Relaxed structures from a DFT study of the aqueous cleavage of the Si-Si bond of SiH2(OH)-SiH(SiH3)2 (a cluster model of silicon) by F⁻; 3 further explicit waters

They can include metastable forms and fragments. Learned potentials proposed many of the starting structures.

The reactants' complex (1 F, 16 H, 4 O and 4 Si atoms, charge -1, singlet), relaxed in B3LYP-D4 in a continuum of water:
25
pbc="F F F"
O -0.706 1.251 1.618
Si -1.786 1.284 0.368
Si -1.435 -0.401 -1.238
Si -1.431 -2.556 -0.304
Si 0.526 -0.141 -2.499
F 1.727 1.394 1.08
O -0.12 -1.134 3.027
O 1.787 3.09 -0.9
O 2.183 -1.148 1.381
H 0.287 1.335 1.4
H -1.775 2.61 -0.314
H -3.131 1.091 0.971
H -2.588 -0.324 -2.186
H -2.445 -2.69 0.775
H -1.739 -3.561 -1.357
H -0.095 -2.878 0.259
H 0.548 1.166 -3.207
H 1.726 -0.233 -1.628
H 0.613 -1.222 -3.519
H -0.478 -0.31 2.635
H 0.7 -1.274 2.504
H 1.785 2.448 -0.139
H 1.853 3.962 -0.487
H 1.94 -1.583 0.549
H 2.052 -0.175 1.208

The products' complex (1 F, 16 H, 4 O and 4 Si atoms, charge -1, singlet), relaxed in B3LYP-D4 in a continuum of water:
25
pbc="F F F"
O 0.952 1.636 0.149
Si 1.049 2.299 1.581
Si -0.27 -2.015 1.119
Si -0.826 -2.362 -1.136
Si -1.864 -0.615 2.119
F 0.884 1.198 2.797
O -0.975 1.845 -1.603
O 0.846 0.627 -3.398
O 2.533 0.07 -1.215
H 1.098 -1.446 1.234
H 2.373 2.913 1.882
H -0.036 3.277 1.867
H -0.275 -3.332 1.816
H -1.271 -1.095 -1.768
H -1.945 -3.339 -1.223
H 0.326 -2.899 -1.909
H -1.611 -0.425 3.571
H -1.902 0.712 1.454
H -3.206 -1.243 1.965
H -1.642 1.181 -1.376
H -0.277 1.771 -0.877
H 0.138 1.06 -2.872
H 1.49 0.348 -2.709
H 2.453 -0.821 -0.844
H 1.957 0.654 -0.625

An intermediate (1 F, 16 H, 4 O and 4 Si atoms, charge -1, singlet), relaxed in B3LYP-D4 in a continuum of water:
25
pbc="F F F"
O -1.442 0.449 -0.707
Si -0.645 -1.204 -0.573
Si 1.503 -0.373 -1.106
Si 2.719 -1.836 -2.475
Si 2.736 -0.136 0.874
F 0.106 -2.816 -0.339
O -0.724 2.241 1.155
O -3.961 0.62 0.374
O -3.043 2.148 2.604
H -1.397 0.841 -1.593
H -1.105 -1.237 0.843
H -1.504 -1.772 -1.654
H 1.49 0.97 -1.764
H 3.085 -3.075 -1.735
H 3.985 -1.223 -2.967
H 1.935 -2.247 -3.674
H 2.827 -1.443 1.582
H 4.127 0.347 0.645
H 2.081 0.829 1.803
H 0.072 1.897 1.588
H -0.941 1.576 0.442
H -3.08 0.534 -0.066
H -3.758 1.124 1.19
H -2.91 1.592 3.386
H -2.154 2.193 2.169

An intermediate (1 F, 16 H, 4 O and 4 Si atoms, charge -1, singlet), relaxed in B3LYP-D4 in a continuum of water:
25
pbc="F F F"
O 2.014 -0.615 1.846
Si 0.954 0.471 2.411
Si -0.62 0.554 -1.687
Si -2.141 2.082 -0.742
Si 1.161 2.062 -2.008
F -0.473 -0.262 2.743
O 0.076 -3.85 0.288
O 1.668 -1.723 -0.507
O -1.733 -1.799 0.577
H 1.903 -1.024 0.929
H 0.619 1.53 1.445
H 1.451 0.973 3.705
H -1.162 0.598 -3.107
H -3.533 1.53 -0.693
H -2.295 3.421 -1.4
H -1.808 2.4 0.682
H 1.852 2.401 -0.725
H 0.849 3.39 -2.631
H 2.236 1.485 -2.878
H -0.636 -3.184 0.467
H 0.334 -4.183 1.161
H 1.193 -2.555 -0.266
H 0.96 -1.155 -0.901
H -1.508 -1.349 1.41
H -1.361 -1.199 -0.117

A reactant or product on its own (10 H, 1 O and 4 Si atoms, singlet), relaxed in B3LYP-D4 in a continuum of water:
15
pbc="F F F"
O -2.489 -0.403 0.889
Si -1.088 -1.199 1.327
Si 0.776 -0.273 0.235
Si 0.609 -0.66 -2.073
Si 0.843 2.036 0.646
H -2.704 -0.329 -0.053
H -1.002 -1.022 2.797
H -1.198 -2.654 1.03
H 2.016 -0.917 0.757
H 1.746 -0.039 -2.804
H 0.6 -2.118 -2.365
H -0.656 -0.07 -2.585
H -0.385 2.672 0.101
H 0.909 2.314 2.106
H 2.024 2.662 -0.007
